Relaxed surfaces of Tl6TeO12 (R-3)

Miller indices refer to the conventional cell with roughly a = 9.7 Å, c = 9.5 Å. A slab's termination, or an adsorbate's site, needn't be the most stable one. Unless it was free, the lattice is the bulk crystal's, which may come from another functional.

A (0001) slab (48 O, 4 Te and 24 Tl atoms), relaxed in r2SCAN:
76
Lattice="9.711 0 0 4.8555 8.41 0 0 0 26.0402" pbc="T T F"
O 1.606 0.389 7.305
O 8.572 1.196 7.305
O 4.389 6.825 7.305
O 10.863 3.933 7.61
O 7.685 5.446 7.61
O 10.584 7.442 7.61
Tl 8.881 3.426 8.135
Tl 12.015 5.978 8.135
Tl 8.238 7.416 8.135
Te 0 0 8.304
Tl 6.431 0.905 8.401
Tl 2.423 2.388 8.401
Tl 5.712 5.117 8.401
O 4.023 0.988 8.72
O 6.844 2.99 8.72
O 3.699 4.432 8.72
O 10.156 1.566 9.418
O 5.989 7.242 9.418
O 12.988 8.012 9.418
O 9.126 4.087 10.387
O 11.32 5.86 10.387
O 8.687 6.874 10.387
O 6.046 1.1 10.762
O 2.785 2.624 10.762
O 5.736 4.686 10.762
Tl 4.032 0.675 11.256
Tl 7.11 3.154 11.256
Tl 3.424 4.581 11.256
Te 9.711 5.607 11.445
Tl 10.524 2.177 11.614
Tl 6.334 6.618 11.614
Tl 12.275 8.026 11.614
O 2.083 0.226 12.062
O 8.474 1.691 12.062
O 4.01 6.493 12.062
O 10.751 4.363 12.511
O 8.114 5.328 12.511
O 10.268 7.129 12.511
O 4.298 1.281 13.529
O 6.452 3.082 13.529
O 3.816 4.047 13.529
O 10.556 1.917 13.978
O 6.093 6.719 13.978
O 12.484 8.184 13.978
Tl 2.292 0.384 14.427
Tl 8.232 1.792 14.427
Tl 4.043 6.233 14.427
Te 4.856 2.803 14.595
Tl 11.142 3.829 14.784
Tl 7.456 5.256 14.784
Tl 10.535 7.735 14.784
O 8.831 3.724 15.278
O 11.781 5.786 15.278
O 8.521 7.31 15.278
O 5.879 1.536 15.653
O 3.246 2.55 15.653
O 5.441 4.323 15.653
O 1.579 0.398 16.623
O 8.577 1.168 16.623
O 4.411 6.844 16.623
O 10.867 3.978 17.32
O 7.723 5.42 17.32
O 10.543 7.422 17.32
Tl 8.854 3.293 17.639
Tl 12.143 6.022 17.639
Tl 8.136 7.505 17.639
Te 0 0 17.736
Tl 6.329 0.994 17.905
Tl 2.552 2.432 17.905
Tl 5.686 4.984 17.905
O 3.982 0.968 18.431
O 6.881 2.964 18.431
O 3.703 4.477 18.431
O 10.177 1.585 18.735
O 5.995 7.214 18.735
O 12.961 8.021 18.735

A (01-12) slab (36 O, 3 Te and 18 Tl atoms), relaxed in r2SCAN:
57
Lattice="6.4421 0 0 0 9.711 0 0 0 27.6216" pbc="T T F"
O 3.714 3.676 7.207
Tl 3.582 5.534 8.068
O 1.245 5.928 8.277
Tl 2.859 2.436 8.591
O 0.588 3.217 8.715
O 3.661 7.51 8.68
Tl 1.725 8.082 9.346
O 2.005 0.824 9.556
O 5.334 5.298 9.646
O 6.225 8.889 9.582
Te 0.767 4.828 9.765
O 2.66 4.37 9.986
Tl 6.406 1.438 10.093
O 4.399 2.035 10.433
Tl 5.085 7.458 10.69
O 0.971 6.418 10.888
O 0.276 3.731 11.301
O 3.045 8.518 11.295
Tl 4.391 4.024 11.528
Tl 2.981 0.824 11.907
O 4.187 6.11 12.163
O 0.614 1.009 12.257
O 2.93 2.769 12.804
Tl 2.196 7.146 12.768
O 6.142 8.122 12.764
Tl 0.971 3.395 13.49
O 4.604 0.588 13.596
O 5.317 4.006 13.711
Te 0 0 13.811
O 1.126 5.705 13.91
O 1.838 9.123 14.026
Tl 5.472 6.316 14.132
O 3.512 6.942 14.817
O 0.3 1.589 14.857
Tl 4.246 2.565 14.853
O 5.828 8.702 15.365
O 2.255 3.601 15.458
Tl 3.461 8.887 15.715
Tl 2.052 5.687 16.094
O 3.397 1.193 16.327
O 6.166 5.98 16.321
O 5.471 3.293 16.734
Tl 1.357 2.253 16.932
O 2.043 7.676 17.189
Tl 0.036 8.273 17.528
O 3.782 5.341 17.636
Te 5.676 4.883 17.856
O 0.217 0.822 18.04
O 1.108 4.413 17.976
O 4.437 8.887 18.066
Tl 4.717 1.629 18.276
O 2.781 2.201 18.942
O 5.854 6.494 18.906
Tl 3.583 7.275 19.031
O 5.197 3.783 19.344
Tl 2.86 4.177 19.553
O 2.728 6.035 20.415

A (10-11) slab (24 O, 2 Te and 12 Tl atoms), relaxed in r2SCAN:
38
Lattice="6.4421 0 0 -0.8773 6.382 0 0 0 26.016" pbc="T T F"
O 5.494 2.924 7.154
O 2.828 1.432 7.366
Tl 0.877 2.137 7.507
O -0.378 6.219 8.087
Tl 1.952 5.9 8.177
O 2.18 3.903 8.605
Tl 4.307 2.701 8.87
O 4.58 0.31 9.48
O 0.287 1.902 9.79
Te 5.557 6.365 9.923
O 5.332 4.451 10.109
O 1.005 6.04 10.388
Tl 1.372 3.702 10.737
O 3.345 2.533 10.82
O 5.911 0.127 11.77
Tl 3.535 0.584 11.786
Tl 4.622 4.022 12.314
O 2.653 4.847 12.383
O 0.253 3.401 12.574
O 4.434 1.974 13.442
O 2.034 0.529 13.633
Tl 0.065 1.353 13.702
Tl 1.152 4.792 14.23
O 5.218 5.248 14.246
O 1.342 2.843 15.196
Tl 3.315 1.674 15.279
O 2.805 5.718 15.628
O 5.798 0.924 15.907
Te 4.696 5.393 16.093
O 4.4 3.474 16.226
O 0.107 5.066 16.536
Tl 0.38 2.675 17.146
O 2.507 1.473 17.411
Tl 1.858 5.858 17.839
O 4.188 5.539 17.929
Tl 3.811 3.238 18.509
O 1.86 3.944 18.649
O 5.636 2.452 18.862

A (21-34) slab (72 O, 6 Te and 36 Tl atoms), relaxed in r2SCAN:
114
Lattice="6.4421 0 0 -1.7547 21.1148 0 0 0 27.9218" pbc="T T F"
O 2.804 1.949 7.294
O 5.48 3.496 7.498
O 1.171 18.948 7.471
Tl 1.039 20.998 7.535
O 0.44 0.26 7.554
Tl 0.857 2.615 7.619
O 4.527 0.322 9.038
O 4.44 19.129 9.044
Tl 4.298 2.805 9.088
O 2.155 4.049 9.163
O 1.929 8.166 9.157
Tl 0.3 18.375 9.224
Tl 1.93 6.088 9.354
O -0.4 6.436 9.359
O 4.597 9.676 9.372
Te 4.628 21.026 9.359
Tl -0.026 8.8 9.472
O 0.199 1.811 9.747
O 0.078 20.679 9.748
O 5.325 4.158 10.785
O 3.679 6.473 10.833
O -0.567 17.33 10.764
O 3.339 2.123 10.916
Tl 3.411 8.948 10.94
O 1.24 10.216 11.047
O 1.062 14.311 11.007
Tl 3.791 18.102 10.968
Tl 1.355 3.243 11.15
O 1.787 18.809 11.093
Te 5.538 6.041 11.161
Tl 0.988 12.253 11.2
O 5.117 12.663 11.228
O 4.114 20.676 11.193
O 3.611 15.856 11.299
Tl 1.786 21.07 11.27
O 0.99 5.606 11.51
Tl -0.867 15.072 11.463
O -0.63 7.926 11.582
O 4.374 10.333 12.631
O 2.749 12.648 12.694
O 0.253 2.409 12.83
Tl 4.615 3.087 12.759
O 2.451 8.24 12.758
Tl 2.449 14.995 12.875
Tl 0.368 18.274 12.883
O 5.02 5.647 12.971
Tl 0.464 9.398 12.998
Te 4.609 12.216 13.016
O 0.321 20.439 12.989
O 2.644 3.866 13.064
Tl 2.646 6.073 13.115
O 0.455 16.165 13.128
O 4.436 18.657 13.088
Tl 0.092 0.129 13.335
O 4.435 0.797 13.281
O 0.046 11.753 13.381
O 4.893 14.072 13.494
O 3.604 16.384 14.428
O 2.009 18.702 14.541
O -0.625 8.543 14.641
Tl 3.718 9.212 14.587
Tl 1.164 3.268 14.806
O 4.062 11.799 14.834
O 1.601 14.29 14.794
O 1.166 5.474 14.858
O 1.735 10.017 14.933
Te 3.888 18.239 14.905
Tl 1.592 21.058 14.924
O 5.233 3.694 14.951
Tl 1.688 12.182 15.039
Tl -0.394 15.461 15.047
O 3.557 6.932 15.092
O 1.36 1.101 15.164
Tl 5.637 6.254 15.162
O -0.693 17.807 15.228
O 4.123 20.122 15.291
O 4.44 1.415 16.34
O 2.82 3.735 16.411
Tl 2.923 15.384 16.459
O 4.887 14.6 16.623
Tl 0.269 9.385 16.652
O 4.383 9.78 16.729
O 3.38 17.793 16.694
Tl 1.067 18.202 16.721
Te 4.714 3.3 16.761
Tl 2.455 6.098 16.772
O 0.268 11.647 16.829
O 0.993 16.145 16.915
O 0.815 20.24 16.875
Tl 0.399 0.393 16.982
O 0.472 7.218 17.006
Tl 4.706 12.354 16.954
O 0.131 2.868 17.089
O 4.927 5.183 17.137
O 2.622 13.126 17.158
O 3.611 7.53 18.175
O 1.978 9.776 18.173
Tl 3.836 0.541 18.45
O 3.9 20.78 18.55
O 4.21 2.905 18.563
Tl 1.88 3.253 18.568
Te 3.869 9.429 18.563
Tl 1.755 12.081 18.698
O 1.881 1.175 18.765
O 1.655 5.292 18.758
Tl -0.488 6.536 18.834
O -0.717 9.019 18.884
O 4.057 11.327 18.878
Tl 2.953 6.726 20.303
O 4.772 5.845 20.424
O 3.37 9.081 20.368
Tl 1.016 9.457 20.387
O 0.884 11.508 20.451
O 1.006 7.392 20.628
